Relaxed structures from a DFT study of these cases:
- a 2-atom Ti cluster on bare cubic TaN(100), distorted
- a single Ti adatom on bare cubic TaN(100), distorted
- a 3-atom Ti cluster on bare cubic TaN(100), distorted
- a 4-atom Ti cluster on bare cubic TaN(100), distorted
- a 5-atom Ti cluster on bare cubic TaN(100), distorted
- a 6-atom Ti cluster on bare cubic TaN(100), distorted

They can include metastable forms and reference structures, such as a clean host or a free molecule. Learned potentials proposed many of the starting structures, and made any amorphous part.

A slab (N48Ta48Ti2, net moment 2.1 μB), relaxed in r2SCAN+rVV10 with the first 32 atoms held:
98
Lattice="12.4087 0 0 0 12.4087 0 0 0 23.4" pbc="T T F"
N 0 0 2
N 3.102 0 2
N 6.204 0 2
N 9.307 0 2
Ta 1.551 1.551 2
Ta 4.653 1.551 2
Ta 7.755 1.551 2
Ta 10.858 1.551 2
N 0 3.102 2
N 3.102 3.102 2
N 6.204 3.102 2
N 9.307 3.102 2
Ta 1.551 4.653 2
Ta 4.653 4.653 2
Ta 7.755 4.653 2
Ta 10.858 4.653 2
N 0 6.204 2
N 3.102 6.204 2
N 6.204 6.204 2
N 9.307 6.204 2
Ta 1.551 7.755 2
Ta 4.653 7.755 2
Ta 7.755 7.755 2
Ta 10.858 7.755 2
N 0 9.306 2
N 3.102 9.306 2
N 6.204 9.306 2
N 9.307 9.306 2
Ta 1.551 10.858 2
Ta 4.653 10.858 2
Ta 7.755 10.858 2
Ta 10.858 10.858 2
Ta 2.906 0.003 4.141
N 4.638 1.357 4.123
N 10.871 1.401 4.113
N 7.746 1.718 4.124
N 1.57 1.758 4.098
Ta 3.305 3.109 4.14
Ta 9.454 3.101 4.148
N 1.592 4.476 4.144
N 10.828 4.837 4.143
N 4.619 4.855 4.11
Ta 2.904 6.22 4.14
Ta 9.143 6.206 4.113
N 4.624 7.577 4.131
N 7.767 7.946 4.139
N 1.575 7.952 4.109
Ta 3.299 9.309 4.141
Ta 9.469 9.324 4.114
N 1.581 10.669 4.139
N 7.779 10.69 4.15
N 10.857 11.041 4.148
N 4.621 11.051 4.112
Ta 0.141 0.005 4.205
Ta 9.161 0.01 4.15
Ta 6.071 3.106 4.205
Ta 12.286 3.136 4.236
N 7.761 4.487 4.153
Ta 0.118 6.198 4.232
N 10.844 7.587 4.161
Ta 6.078 9.319 4.222
Ta 6.334 12.395 4.244
Ta 6.31 6.216 4.251
Ta 12.295 9.31 4.258
Ta 1.523 1.539 6.187
Ta 4.683 1.552 6.201
Ta 1.511 4.668 6.222
Ta 4.739 4.691 6.209
Ta 4.734 7.724 6.225
Ta 7.653 7.675 6.232
Ta 1.465 7.766 6.209
Ta 10.952 7.826 6.242
Ta 1.47 10.818 6.227
Ta 4.703 10.843 6.203
N 9.353 0.002 6.273
Ta 7.561 1.459 6.32
Ta 11.054 1.648 6.32
N 9.253 3.103 6.269
Ta 11.001 4.56 6.319
Ta 7.621 4.805 6.299
N 9.302 6.227 6.344
N 9.307 9.288 6.34
Ta 10.989 10.707 6.298
Ta 7.614 10.939 6.304
N 3.144 3.126 6.414
N 3.081 6.22 6.421
N 3.124 9.291 6.411
N 3.065 12.386 6.418
N 6.192 3.114 6.529
N 0.015 12.397 6.522
N 12.383 6.194 6.607
N 6.224 9.311 6.596
N 0.168 3.114 6.655
N 6.049 12.392 6.668
N 6.144 6.231 6.808
N 0.066 9.274 6.789
Ti 9.419 0.263 8.187
Ti 9.237 2.862 8.18

A slab (N48Ta48Ti2, net moment 1.5 μB), relaxed in RPBE with the first 32 atoms held:
98
Lattice="12.4087 0 0 0 12.4087 0 0 0 23.4" pbc="T T F"
N 0 0 2
N 3.102 0 2
N 6.204 0 2
N 9.307 0 2
Ta 1.551 1.551 2
Ta 4.653 1.551 2
Ta 7.755 1.551 2
Ta 10.858 1.551 2
N 0 3.102 2
N 3.102 3.102 2
N 6.204 3.102 2
N 9.307 3.102 2
Ta 1.551 4.653 2
Ta 4.653 4.653 2
Ta 7.755 4.653 2
Ta 10.858 4.653 2
N 0 6.204 2
N 3.102 6.204 2
N 6.204 6.204 2
N 9.307 6.204 2
Ta 1.551 7.755 2
Ta 4.653 7.755 2
Ta 7.755 7.755 2
Ta 10.858 7.755 2
N 0 9.306 2
N 3.102 9.306 2
N 6.204 9.306 2
N 9.307 9.306 2
Ta 1.551 10.858 2
Ta 4.653 10.858 2
Ta 7.755 10.858 2
Ta 10.858 10.858 2
N 4.646 1.373 4.149
N 1.558 1.729 4.149
Ta 9.178 0.01 4.209
N 10.872 1.405 4.161
N 7.741 1.697 4.161
Ta 3.269 3.106 4.189
Ta 6.085 3.105 4.248
Ta 9.435 3.092 4.209
N 1.574 4.488 4.17
N 7.76 4.493 4.189
N 4.628 4.83 4.161
N 10.84 4.809 4.18
Ta 2.935 6.212 4.197
Ta 9.17 6.194 4.171
N 4.635 7.587 4.164
N 10.847 7.595 4.183
N 1.57 7.924 4.164
N 7.766 7.916 4.183
Ta 3.269 9.298 4.197
Ta 9.443 9.316 4.171
N 1.577 10.681 4.161
N 7.773 10.701 4.179
N 4.63 11.023 4.17
N 10.853 11.017 4.189
Ta 0.12 12.405 4.248
Ta 2.935 12.405 4.189
Ta 12.287 3.121 4.275
Ta 0.107 6.197 4.272
Ta 6.301 6.205 4.28
Ta 6.097 9.313 4.271
Ta 12.312 9.306 4.28
Ta 6.326 12.39 4.275
Ta 4.671 1.547 6.277
Ta 1.533 1.556 6.278
Ta 1.512 4.666 6.301
Ta 4.726 4.705 6.305
Ta 4.733 7.722 6.312
Ta 7.665 7.695 6.322
Ta 1.471 7.789 6.311
Ta 10.948 7.816 6.322
Ta 1.478 10.805 6.305
Ta 4.692 10.845 6.301
N 9.362 0 6.362
Ta 7.585 1.472 6.412
Ta 11.027 1.631 6.412
N 9.251 3.103 6.362
Ta 10.974 4.601 6.403
Ta 7.629 4.79 6.383
Ta 10.984 10.721 6.383
Ta 7.639 10.908 6.403
N 3.138 3.127 6.523
N 3.08 6.224 6.528
N 9.313 6.221 6.452
N 3.124 9.287 6.529
N 9.299 9.29 6.453
N 3.066 12.384 6.522
N 6.177 3.115 6.62
N 0.027 12.397 6.62
N 12.398 6.204 6.732
N 6.215 9.307 6.733
N 6.069 12.391 6.749
N 0.135 3.121 6.751
N 6.161 6.23 6.939
N 0.043 9.281 6.94
Ti 9.354 0.255 8.315
Ti 9.257 2.849 8.315

A slab (N48Ta48Ti3, net moment 1 μB), relaxed in PBEsol with the first 32 atoms held:
99
Lattice="12.4087 0 0 0 12.4087 0 0 0 23.4" pbc="T T F"
N 0 0 2
N 3.102 0 2
N 6.204 0 2
N 9.307 0 2
Ta 1.551 1.551 2
Ta 4.653 1.551 2
Ta 7.755 1.551 2
Ta 10.858 1.551 2
N 0 3.102 2
N 3.102 3.102 2
N 6.204 3.102 2
N 9.307 3.102 2
Ta 1.551 4.653 2
Ta 4.653 4.653 2
Ta 7.755 4.653 2
Ta 10.858 4.653 2
N 0 6.204 2
N 3.102 6.204 2
N 6.204 6.204 2
N 9.307 6.204 2
Ta 1.551 7.755 2
Ta 4.653 7.755 2
Ta 7.755 7.755 2
Ta 10.858 7.755 2
N 0 9.306 2
N 3.102 9.306 2
N 6.204 9.306 2
N 9.307 9.306 2
Ta 1.551 10.858 2
Ta 4.653 10.858 2
Ta 7.755 10.858 2
Ta 10.858 10.858 2
N 4.673 1.383 4.114
N 10.868 1.381 4.117
N 1.539 1.716 4.12
N 7.748 1.726 4.12
N 1.543 4.473 4.118
N 7.754 4.488 4.125
N 4.663 4.816 4.116
N 10.861 4.817 4.113
N 4.663 7.593 4.116
N 10.865 7.59 4.114
N 1.552 7.922 4.105
N 7.762 7.921 4.124
N 1.56 10.693 4.11
N 7.759 10.692 4.12
N 4.668 11.024 4.112
N 10.865 11.03 4.122
Ta 0.143 0 4.182
Ta 9.188 0.006 4.193
Ta 3.231 3.095 4.188
Ta 6.062 3.115 4.158
Ta 9.432 3.102 4.182
Ta 12.257 3.093 4.153
Ta 0.141 6.196 4.174
Ta 2.974 6.201 4.161
Ta 6.359 6.216 4.153
Ta 9.172 6.199 4.19
Ta 3.265 9.315 4.156
Ta 6.053 9.302 4.166
Ta 9.437 9.307 4.175
Ta 12.272 9.313 4.168
Ta 2.985 12.399 4.187
Ta 6.355 12.401 4.15
Ta 1.574 1.539 6.211
Ta 7.801 1.508 6.209
Ta 10.817 1.547 6.213
Ta 4.593 1.592 6.203
Ta 1.538 4.643 6.203
Ta 10.844 4.648 6.204
Ta 1.501 7.662 6.245
Ta 10.861 7.761 6.204
Ta 10.83 10.881 6.212
Ta 1.474 10.964 6.249
Ta 7.868 10.963 6.246
Ta 4.547 4.541 6.254
Ta 7.872 4.668 6.272
N 6.183 6.172 6.272
Ta 7.907 7.683 6.33
N 3.017 9.347 6.292
N 6.242 9.31 6.273
Ta 4.63 10.95 6.33
N 6.212 0.039 6.432
N 6.218 3.088 6.408
N 3.042 6.119 6.442
Ta 4.502 7.677 6.363
N 3.092 0.045 6.533
N 12.379 0.04 6.54
N 12.389 3.086 6.48
N 12.396 6.172 6.534
N 9.327 9.315 6.497
N 12.399 9.324 6.452
N 3.043 3.081 6.602
N 9.309 3.096 6.566
N 9.414 6.189 6.552
N 9.345 0.027 6.657
Ti 6.137 6.406 8.172
Ti 6.007 9.101 8.157
Ti 3.311 9.303 8.185

A slab (N48Ta48Ti3, net moment 0.9 μB), relaxed in PBEsol with the first 32 atoms held:
99
Lattice="12.4087 0 0 0 12.4087 0 0 0 23.4" pbc="T T F"
N 0 0 2
N 3.102 0 2
N 6.204 0 2
N 9.307 0 2
Ta 1.551 1.551 2
Ta 4.653 1.551 2
Ta 7.755 1.551 2
Ta 10.858 1.551 2
N 0 3.102 2
N 3.102 3.102 2
N 6.204 3.102 2
N 9.307 3.102 2
Ta 1.551 4.653 2
Ta 4.653 4.653 2
Ta 7.755 4.653 2
Ta 10.858 4.653 2
N 0 6.204 2
N 3.102 6.204 2
N 6.204 6.204 2
N 9.307 6.204 2
Ta 1.551 7.755 2
Ta 4.653 7.755 2
Ta 7.755 7.755 2
Ta 10.858 7.755 2
N 0 9.306 2
N 3.102 9.306 2
N 6.204 9.306 2
N 9.307 9.306 2
Ta 1.551 10.858 2
Ta 4.653 10.858 2
Ta 7.755 10.858 2
Ta 10.858 10.858 2
N 4.673 1.379 4.114
N 10.865 1.376 4.119
N 1.541 1.717 4.123
N 7.753 1.729 4.118
N 1.539 4.469 4.118
N 7.75 4.487 4.126
N 4.668 4.816 4.115
N 10.865 4.818 4.114
N 4.662 7.59 4.116
N 10.865 7.588 4.11
N 1.551 7.923 4.102
N 7.767 7.923 4.122
N 1.556 10.694 4.107
N 7.76 10.689 4.119
N 4.675 11.027 4.111
N 10.866 11.034 4.118
Ta 6.359 12.401 4.146
Ta 0.146 0.002 4.187
Ta 9.186 0.004 4.198
Ta 3.233 3.095 4.191
Ta 6.06 3.113 4.156
Ta 9.433 3.105 4.188
Ta 12.253 3.089 4.154
Ta 0.144 6.193 4.176
Ta 2.975 6.198 4.158
Ta 6.364 6.219 4.151
Ta 9.168 6.199 4.191
Ta 3.268 9.315 4.151
Ta 6.05 9.3 4.166
Ta 9.439 9.307 4.175
Ta 12.269 9.314 4.17
Ta 2.988 12.394 4.19
Ta 1.571 1.534 6.21
Ta 7.8 1.509 6.206
Ta 10.816 1.547 6.21
Ta 4.591 1.591 6.202
Ta 1.538 4.644 6.201
Ta 10.841 4.646 6.202
Ta 1.499 7.655 6.24
Ta 10.862 7.759 6.199
Ta 10.831 10.876 6.208
Ta 1.473 10.967 6.249
Ta 7.87 10.966 6.246
Ta 4.545 4.535 6.251
Ta 7.877 4.663 6.27
N 6.183 6.168 6.267
Ta 7.909 7.681 6.327
N 3.014 9.343 6.281
N 6.243 9.311 6.268
Ta 4.623 10.948 6.33
N 6.21 0.038 6.421
N 6.218 3.086 6.402
N 3.043 6.115 6.432
Ta 4.496 7.669 6.364
N 12.401 9.322 6.448
N 3.094 0.045 6.53
N 12.381 0.037 6.546
N 12.388 3.085 6.48
N 9.414 6.189 6.545
N 12.398 6.168 6.533
N 9.326 9.314 6.492
N 3.04 3.078 6.599
N 9.309 3.094 6.573
N 9.344 0.026 6.65
Ti 6.012 9.1 8.148
Ti 6.134 6.414 8.165
Ti 3.308 9.304 8.174

A slab (N48Ta48Ti3), relaxed in PBEsol with the first 32 atoms held:
99
Lattice="12.4087 0 0 0 12.4087 0 0 0 23.4" pbc="T T F"
N 0 0 2
N 3.102 0 2
N 6.204 0 2
N 9.307 0 2
Ta 1.551 1.551 2
Ta 4.653 1.551 2
Ta 7.755 1.551 2
Ta 10.858 1.551 2
N 0 3.102 2
N 3.102 3.102 2
N 6.204 3.102 2
N 9.307 3.102 2
Ta 1.551 4.653 2
Ta 4.653 4.653 2
Ta 7.755 4.653 2
Ta 10.858 4.653 2
N 0 6.204 2
N 3.102 6.204 2
N 6.204 6.204 2
N 9.307 6.204 2
Ta 1.551 7.755 2
Ta 4.653 7.755 2
Ta 7.755 7.755 2
Ta 10.858 7.755 2
N 0 9.306 2
N 3.102 9.306 2
N 6.204 9.306 2
N 9.307 9.306 2
Ta 1.551 10.858 2
Ta 4.653 10.858 2
Ta 7.755 10.858 2
Ta 10.858 10.858 2
Ta 2.959 0.059 4.136
N 4.67 1.407 4.123
N 10.825 1.381 4.07
N 1.522 1.729 4.119
N 7.771 1.73 4.135
N 1.533 4.468 4.095
N 4.638 4.819 4.104
N 10.907 4.825 4.11
N 4.633 7.575 4.121
N 10.903 7.606 4.084
N 7.76 7.906 4.099
Ta 3.294 9.322 4.135
N 1.588 10.736 4.081
N 7.752 10.666 4.115
N 4.664 11.039 4.112
N 10.858 10.996 4.084
Ta 0.128 0.002 4.194
Ta 6.323 0.012 4.187
Ta 3.223 3.083 4.157
Ta 6.08 3.115 4.204
Ta 9.424 3.14 4.17
Ta 12.273 3.081 4.154
N 7.764 4.508 4.153
Ta 0.174 6.226 4.174
Ta 2.943 6.204 4.177
Ta 6.325 6.199 4.186
Ta 9.21 6.181 4.157
N 1.599 7.925 4.155
Ta 6.061 9.284 4.173
Ta 9.462 9.285 4.165
Ta 12.352 9.32 4.201
Ta 9.154 12.393 4.154
Ta 10.749 1.679 6.117
Ta 10.706 7.638 6.145
Ta 7.774 1.551 6.219
Ta 4.696 4.616 6.197
Ta 1.546 4.715 6.191
Ta 10.809 4.656 6.207
Ta 7.773 7.705 6.201
Ta 7.797 10.863 6.209
Ta 10.675 10.863 6.206
N 3.237 12.392 6.248
Ta 1.44 1.449 6.345
Ta 4.733 1.686 6.262
Ta 7.739 4.686 6.256
Ta 4.743 7.654 6.26
Ta 1.398 7.84 6.325
N 3.218 9.29 6.263
Ta 1.583 10.844 6.256
Ta 4.88 10.82 6.307
N 3.062 3.089 6.386
N 3.08 6.241 6.408
N 6.262 0.021 6.489
N 9.334 0.063 6.482
N 12.395 3.105 6.454
N 12.374 6.216 6.479
N 6.306 9.258 6.464
N 9.307 9.252 6.48
N 6.256 3.122 6.591
N 9.245 3.164 6.598
N 6.213 6.179 6.615
N 9.253 6.129 6.712
N 1.162 0.007 7.789
N 1.156 9.299 7.808
Ti 3.075 9.526 8.201
Ti 3.1 12.182 8.191
Ti 0.261 10.854 8.467

A slab (N48Ta48Ti3, net moment 3.3 μB), relaxed in r2SCAN+rVV10 with the first 32 atoms held:
99
Lattice="12.4087 0 0 0 12.4087 0 0 0 23.4" pbc="T T F"
N 0 0 2
N 3.102 0 2
N 6.204 0 2
N 9.307 0 2
Ta 1.551 1.551 2
Ta 4.653 1.551 2
Ta 7.755 1.551 2
Ta 10.858 1.551 2
N 0 3.102 2
N 3.102 3.102 2
N 6.204 3.102 2
N 9.307 3.102 2
Ta 1.551 4.653 2
Ta 4.653 4.653 2
Ta 7.755 4.653 2
Ta 10.858 4.653 2
N 0 6.204 2
N 3.102 6.204 2
N 6.204 6.204 2
N 9.307 6.204 2
Ta 1.551 7.755 2
Ta 4.653 7.755 2
Ta 7.755 7.755 2
Ta 10.858 7.755 2
N 0 9.306 2
N 3.102 9.306 2
N 6.204 9.306 2
N 9.307 9.306 2
Ta 1.551 10.858 2
Ta 4.653 10.858 2
Ta 7.755 10.858 2
Ta 10.858 10.858 2
Ta 9.113 -0.001 4.13
N 4.623 1.342 4.118
N 10.803 1.38 4.129
N 1.579 1.738 4.121
N 7.791 1.749 4.125
N 1.563 4.458 4.146
N 7.728 4.474 4.134
N 4.698 4.824 4.095
N 10.895 4.843 4.099
Ta 2.96 6.202 4.145
Ta 6.394 6.224 4.141
N 4.674 7.602 4.104
N 10.887 7.567 4.142
N 1.557 7.942 4.096
N 7.777 7.938 4.123
N 1.554 10.684 4.141
N 7.792 10.668 4.131
N 4.638 11.042 4.121
N 10.817 11.049 4.102
Ta 2.933 12.391 4.15
Ta 0.112 0.013 4.216
Ta 3.281 3.09 4.172
Ta 6.045 3.083 4.188
Ta 9.467 3.133 4.156
Ta 12.267 3.094 4.205
Ta 0.17 6.202 4.22
Ta 9.172 6.195 4.242
Ta 3.284 9.324 4.153
Ta 6.051 9.326 4.196
Ta 9.485 9.288 4.163
Ta 12.27 9.31 4.201
Ta 6.329 12.394 4.238
Ta 1.457 1.48 6.216
Ta 7.648 1.503 6.212
Ta 10.927 1.541 6.22
Ta 4.66 1.566 6.201
Ta 1.501 4.642 6.223
Ta 10.887 4.636 6.202
Ta 10.915 7.728 6.224
Ta 10.918 10.849 6.196
Ta 4.568 4.54 6.259
Ta 7.911 4.732 6.295
N 6.189 6.169 6.265
Ta 1.53 7.636 6.278
Ta 7.947 7.66 6.328
N 6.259 9.226 6.294
N 3.051 9.393 6.284
Ta 1.377 10.955 6.281
Ta 7.667 10.985 6.286
N 3.076 0.007 6.415
N 9.287 0.017 6.431
N 9.318 3.069 6.449
N 3.05 6.071 6.41
Ta 4.501 7.65 6.396
N 9.338 9.32 6.418
Ta 4.758 10.96 6.354
N 3.056 3.038 6.505
N 6.234 3.127 6.462
N 0.021 9.272 6.526
N 0.005 3.095 6.607
N 9.476 6.189 6.604
N 12.325 0.022 6.736
N 6.154 0.096 6.671
N 0.013 6.173 6.656
Ti 6.141 6.346 8.209
Ti 6.03 9.073 8.212
Ti 3.321 9.242 8.2

A slab (N48Ta48Ti3, net moment 2.3 μB), relaxed in RPBE with the first 32 atoms held:
99
Lattice="12.4087 0 0 0 12.4087 0 0 0 23.4" pbc="T T F"
N 0 0 2
N 3.102 0 2
N 6.204 0 2
N 9.307 0 2
Ta 1.551 1.551 2
Ta 4.653 1.551 2
Ta 7.755 1.551 2
Ta 10.858 1.551 2
N 0 3.102 2
N 3.102 3.102 2
N 6.204 3.102 2
N 9.307 3.102 2
Ta 1.551 4.653 2
Ta 4.653 4.653 2
Ta 7.755 4.653 2
Ta 10.858 4.653 2
N 0 6.204 2
N 3.102 6.204 2
N 6.204 6.204 2
N 9.307 6.204 2
Ta 1.551 7.755 2
Ta 4.653 7.755 2
Ta 7.755 7.755 2
Ta 10.858 7.755 2
N 0 9.306 2
N 3.102 9.306 2
N 6.204 9.306 2
N 9.307 9.306 2
Ta 1.551 10.858 2
Ta 4.653 10.858 2
Ta 7.755 10.858 2
Ta 10.858 10.858 2
N 1.57 7.913 4.148
N 4.689 11.031 4.137
N 4.68 1.384 4.158
N 10.877 1.389 4.175
N 1.542 1.709 4.19
N 7.756 1.728 4.177
Ta 6.067 3.115 4.203
Ta 12.258 3.095 4.209
N 1.545 4.472 4.172
N 7.755 4.491 4.174
N 4.668 4.809 4.155
N 10.845 4.814 4.169
Ta 0.119 6.192 4.239
Ta 2.975 6.188 4.197
Ta 6.359 6.219 4.196
N 4.651 7.591 4.155
N 10.848 7.593 4.159
N 7.769 7.921 4.16
Ta 3.268 9.323 4.203
Ta 6.047 9.296 4.226
Ta 9.435 9.312 4.227
Ta 12.283 9.307 4.23
N 1.557 10.702 4.154
N 7.752 10.691 4.178
N 10.88 11.019 4.165
Ta 6.371 12.407 4.169
Ta 0.139 0.002 4.282
Ta 9.21 0.006 4.253
Ta 3.224 3.092 4.263
Ta 9.437 3.103 4.251
Ta 9.168 6.197 4.283
Ta 2.999 12.393 4.265
Ta 1.556 1.548 6.328
Ta 7.843 1.492 6.31
Ta 10.814 1.509 6.336
Ta 4.576 1.606 6.296
Ta 1.501 4.648 6.302
Ta 10.87 4.668 6.32
Ta 1.439 7.648 6.349
Ta 10.878 7.72 6.304
Ta 10.831 10.913 6.318
Ta 4.541 4.53 6.36
Ta 7.869 4.655 6.38
N 6.183 6.162 6.36
Ta 7.904 7.679 6.425
N 2.988 9.317 6.374
N 6.261 9.322 6.353
Ta 4.597 10.915 6.44
Ta 1.473 10.969 6.37
Ta 7.903 10.988 6.364
N 6.214 0.028 6.469
N 6.225 3.076 6.485
N 3.031 6.136 6.502
Ta 4.524 7.689 6.483
N 12.382 3.078 6.639
N 9.338 9.306 6.592
N 12.391 9.325 6.566
N 12.394 0.035 6.748
N 3.095 0.051 6.669
N 9.32 3.1 6.704
N 9.399 6.181 6.727
N 3.03 3.096 6.776
N 12.395 6.168 6.819
N 9.345 0.023 6.944
Ti 6.103 6.405 8.327
Ti 6.045 9.138 8.287
Ti 3.301 9.278 8.329

A slab (N48Ta48Ti4), relaxed in PBEsol with the first 32 atoms held:
100
Lattice="12.4087 0 0 0 12.4087 0 0 0 23.4" pbc="T T F"
N 0 0 2
N 3.102 0 2
N 6.204 0 2
N 9.307 0 2
Ta 1.551 1.551 2
Ta 4.653 1.551 2
Ta 7.755 1.551 2
Ta 10.858 1.551 2
N 0 3.102 2
N 3.102 3.102 2
N 6.204 3.102 2
N 9.307 3.102 2
Ta 1.551 4.653 2
Ta 4.653 4.653 2
Ta 7.755 4.653 2
Ta 10.858 4.653 2
N 0 6.204 2
N 3.102 6.204 2
N 6.204 6.204 2
N 9.307 6.204 2
Ta 1.551 7.755 2
Ta 4.653 7.755 2
Ta 7.755 7.755 2
Ta 10.858 7.755 2
N 0 9.306 2
N 3.102 9.306 2
N 6.204 9.306 2
N 9.307 9.306 2
Ta 1.551 10.858 2
Ta 4.653 10.858 2
Ta 7.755 10.858 2
Ta 10.858 10.858 2
N 4.643 1.391 4.112
N 10.853 1.373 4.117
N 1.57 1.715 4.13
N 7.762 1.719 4.11
Ta 3.255 3.117 4.137
N 1.542 4.493 4.068
N 7.762 4.481 4.118
N 4.665 4.825 4.124
N 10.879 4.811 4.118
Ta 0.161 6.223 4.123
N 4.656 7.587 4.123
N 10.861 7.598 4.103
N 1.566 7.933 4.109
N 7.761 7.921 4.125
N 1.559 10.691 4.114
N 7.751 10.69 4.124
N 4.648 11.029 4.115
N 10.858 11.027 4.118
Ta 0.133 0.01 4.197
Ta 2.953 0.01 4.157
Ta 6.065 3.105 4.183
Ta 9.46 3.096 4.182
Ta 12.278 3.09 4.202
Ta 2.961 6.209 4.176
Ta 6.335 6.198 4.19
Ta 9.188 6.2 4.173
Ta 3.241 9.299 4.169
Ta 6.075 9.305 4.194
Ta 9.438 9.317 4.176
Ta 12.282 9.297 4.182
Ta 6.331 12.407 4.176
Ta 9.165 12.397 4.165
Ta 4.779 1.521 6.247
Ta 7.748 1.546 6.203
Ta 10.8 1.504 6.216
N 3.117 3.041 6.245
Ta 7.75 4.665 6.208
N 12.331 6.234 6.237
Ta 7.744 7.756 6.216
Ta 4.753 7.863 6.232
Ta 10.766 7.867 6.24
Ta 4.686 10.834 6.207
Ta 10.875 10.847 6.209
Ta 1.508 10.891 6.205
Ta 7.728 10.874 6.221
Ta 1.472 1.43 6.309
Ta 4.763 4.633 6.321
Ta 10.737 4.599 6.305
Ta 1.569 4.679 6.264
Ta 1.565 7.793 6.329
N 12.366 3.078 6.438
N 3.189 6.249 6.382
N 3.116 12.391 6.421
N 6.264 3.095 6.53
N 9.269 3.066 6.528
N 6.214 6.223 6.528
N 9.287 6.224 6.483
N 3.112 9.335 6.471
N 12.407 9.32 6.5
N 9.271 9.351 6.542
N 9.283 12.387 6.527
N 6.247 9.337 6.607
N 6.218 12.394 6.585
N 12.35 12.378 6.57
Ti 3.035 3.136 8.173
Ti 0.051 6.191 8.165
Ti 0.449 3.585 8.336
Ti 2.714 5.814 8.303

A slab (N48Ta48Ti4, net moment 4.2 μB), relaxed in PBEsol with the first 32 atoms held:
100
Lattice="12.4087 0 0 0 12.4087 0 0 0 23.4" pbc="T T F"
N 0 0 2
N 3.102 0 2
N 6.204 0 2
N 9.307 0 2
Ta 1.551 1.551 2
Ta 4.653 1.551 2
Ta 7.755 1.551 2
Ta 10.858 1.551 2
N 0 3.102 2
N 3.102 3.102 2
N 6.204 3.102 2
N 9.307 3.102 2
Ta 1.551 4.653 2
Ta 4.653 4.653 2
Ta 7.755 4.653 2
Ta 10.858 4.653 2
N 0 6.204 2
N 3.102 6.204 2
N 6.204 6.204 2
N 9.307 6.204 2
Ta 1.551 7.755 2
Ta 4.653 7.755 2
Ta 7.755 7.755 2
Ta 10.858 7.755 2
N 0 9.306 2
N 3.102 9.306 2
N 6.204 9.306 2
N 9.307 9.306 2
Ta 1.551 10.858 2
Ta 4.653 10.858 2
Ta 7.755 10.858 2
Ta 10.858 10.858 2
Ta 0.152 0 4.15
N 4.678 1.362 4.117
N 10.874 1.381 4.128
N 1.545 1.711 4.117
N 7.753 1.717 4.111
N 1.571 4.489 4.053
N 7.757 4.476 4.117
N 4.648 4.817 4.105
N 10.856 4.813 4.125
Ta 0.142 6.2 4.137
N 4.669 7.577 4.115
N 10.86 7.591 4.116
N 1.542 7.917 4.117
N 7.737 7.917 4.117
Ta 12.271 9.294 4.15
N 1.544 10.683 4.12
N 7.737 10.684 4.117
N 4.674 11.022 4.12
N 10.871 11.026 4.122
Ta 6.371 12.4 4.148
Ta 3.242 3.087 4.163
Ta 6.065 3.096 4.167
Ta 9.438 3.099 4.209
Ta 12.272 3.114 4.177
Ta 2.96 6.216 4.209
Ta 6.358 6.19 4.157
Ta 9.186 6.197 4.187
Ta 3.215 9.29 4.209
Ta 6.052 9.3 4.165
Ta 9.412 9.312 4.194
Ta 2.986 12.4 4.193
Ta 9.183 12.406 4.178
Ta 4.641 1.543 6.201
Ta 7.793 1.57 6.203
Ta 10.759 1.585 6.232
Ta 4.68 4.56 6.241
Ta 7.781 4.631 6.208
N 12.332 6.251 6.245
Ta 4.659 7.839 6.213
Ta 7.799 7.79 6.208
Ta 10.727 7.878 6.25
Ta 4.602 10.841 6.211
Ta 7.817 10.828 6.213
Ta 10.79 10.804 6.209
Ta 1.615 10.898 6.208
Ta 1.661 1.454 6.251
Ta 10.736 4.571 6.32
Ta 1.611 4.675 6.268
Ta 1.626 7.785 6.332
N 0.017 3.056 6.381
N 3.127 3.054 6.43
N 6.228 6.216 6.415
N 0.001 9.334 6.403
N 6.232 12.392 6.427
N 12.398 12.393 6.392
N 6.208 3.071 6.51
N 3.22 6.22 6.471
N 9.29 6.205 6.498
N 6.21 9.335 6.488
N 9.307 12.403 6.549
N 9.243 3.083 6.64
N 3.095 9.33 6.594
N 3.16 12.391 6.617
N 9.262 9.334 6.71
Ti 0.002 6.155 8.206
Ti 0.419 3.575 8.339
Ti 2.601 5.834 8.413
Ti 1.091 5.052 10.477
